Relaxed structures from a DFT study of the aqueous cleavage of the Si-O bond of Si(CH3)(OH)2-OSiH3 (a cluster model of a low-k organosilicate) by water (helped by HF); 3 further explicit waters

They can include metastable forms and fragments. Learned potentials proposed many of the starting structures.

The reactants' complex (1 C, 1 F, 17 H, 7 O and 2 Si atoms, singlet), relaxed in B3LYP-D4 in a continuum of water:
28
pbc="F F F"
C -0.307 -3.147 1.393
Si -0.064 -1.602 0.421
O -1.515 -1.16 -0.205
O 0.582 -0.385 1.33
O 1.033 -1.848 -0.772
Si 1.689 -1.448 -2.221
O -1.059 0.998 2.915
F -1.491 3.169 1.359
O 2.024 1.663 0.266
O -0.211 2.834 -0.611
O -1.554 0.909 -2.019
H 0.647 -3.486 1.827
H -0.706 -3.955 0.759
H -1.017 -2.975 2.218
H -1.558 -0.409 -0.843
H -0.018 0.105 1.96
H 2.756 -0.435 -2.028
H 0.65 -0.89 -3.123
H 2.271 -2.668 -2.828
H -0.646 1.289 3.742
H -1.236 1.825 2.41
H 2.624 1.339 -0.424
H 0.659 2.42 -0.344
H 1.594 0.855 0.643
H -0.675 2.156 -1.164
H -0.916 3.02 0.47
H -1.116 0.626 -2.839
H -2.439 1.199 -2.291

The products' complex (1 C, 1 F, 17 H, 7 O and 2 Si atoms, singlet), relaxed in B3LYP-D4 in a continuum of water:
28
pbc="F F F"
C 2.816 -0.611 -1.935
Si 1.219 -0.319 -1.071
O 0.398 -1.729 -0.871
O 0.331 0.786 -1.892
O -1.506 2.026 -0.314
Si -0.964 3.375 0.485
O 0.107 -2.949 1.605
F -2.407 0.116 1.155
O -2.253 -1.64 -0.827
O -0.358 -0.484 2.26
O 1.46 0.228 0.496
H 3.384 -1.413 -1.437
H 2.643 -0.909 -2.981
H 3.433 0.302 -1.934
H -0.603 -1.697 -0.919
H -0.392 1.242 -1.39
H -2.09 4.096 1.13
H -0.331 4.237 -0.538
H 0.031 3.014 1.526
H 0.91 -3.322 2.002
H -1.903 1.293 0.243
H -2.645 -1.244 -1.621
H -0.228 -1.487 2.143
H -2.406 -0.981 -0.104
H -1.294 -0.226 1.8
H 0.364 -2.675 0.693
H 1.928 1.067 0.631
H 0.355 -0.096 1.665

An intermediate (1 C, 1 F, 17 H, 7 O and 2 Si atoms, singlet), relaxed in B3LYP-D4 in a continuum of water:
28
pbc="F F F"
C -0.233 0.812 1.378
Si 0.995 0.199 0.127
O 2.508 0.852 -0.022
O 0.663 -1.135 -0.751
O 0.475 1.375 -1.223
Si 1.42 2.47 -2.101
O -2.924 -0.932 -0.414
F -1.141 -2.734 0.069
O 0.215 -2.981 2.224
O -1.891 1.024 -1.883
O 1.824 -1.017 1.591
H 0.283 1.429 2.131
H -1.023 1.421 0.918
H -0.701 -0.032 1.905
H 3.235 0.428 0.455
H -0.019 -1.797 -0.422
H 0.469 3.091 -3.05
H 1.978 3.49 -1.192
H 2.484 1.758 -2.836
H -2.264 -1.661 -0.223
H -0.547 1.247 -1.514
H -0.337 -2.761 2.99
H -2.292 0.282 -1.338
H -0.396 -2.938 1.429
H -2.422 1.813 -1.689
H -3.67 -1.368 -0.852
H 1.222 -1.778 1.887
H 2.088 -0.558 2.406

An intermediate (1 C, 1 F, 17 H, 7 O and 2 Si atoms, singlet), relaxed in B3LYP-D4 in a continuum of water:
28
pbc="F F F"
C 0.372 0.768 1.431
Si 1.164 -0.207 0.059
O 2.66 0.262 -0.497
O 0.201 -1.144 -0.941
O 0.565 1.334 -1.193
Si 1.471 1.961 -2.457
O -2.411 -1.513 2.065
F -0.005 -2.905 2.061
O -1.969 1.846 -1.111
O -2.536 -0.739 -0.61
O 1.718 -1.627 0.966
H 0.832 1.766 1.502
H -0.7 0.915 1.23
H 0.475 0.263 2.402
H 3.381 -0.374 -0.377
H 0.317 -2.099 -0.826
H 0.533 2.799 -3.244
H 2.569 2.804 -1.942
H 1.997 0.875 -3.311
H -1.576 -2.026 2.09
H -0.426 1.571 -1.153
H -2.19 2.427 -0.367
H -2.599 -0.985 0.343
H -2.313 0.945 -0.86
H -1.601 -0.946 -0.828
H -3.095 -2.139 2.35
H 0.747 -2.37 1.605
H 2.42 -1.464 1.615
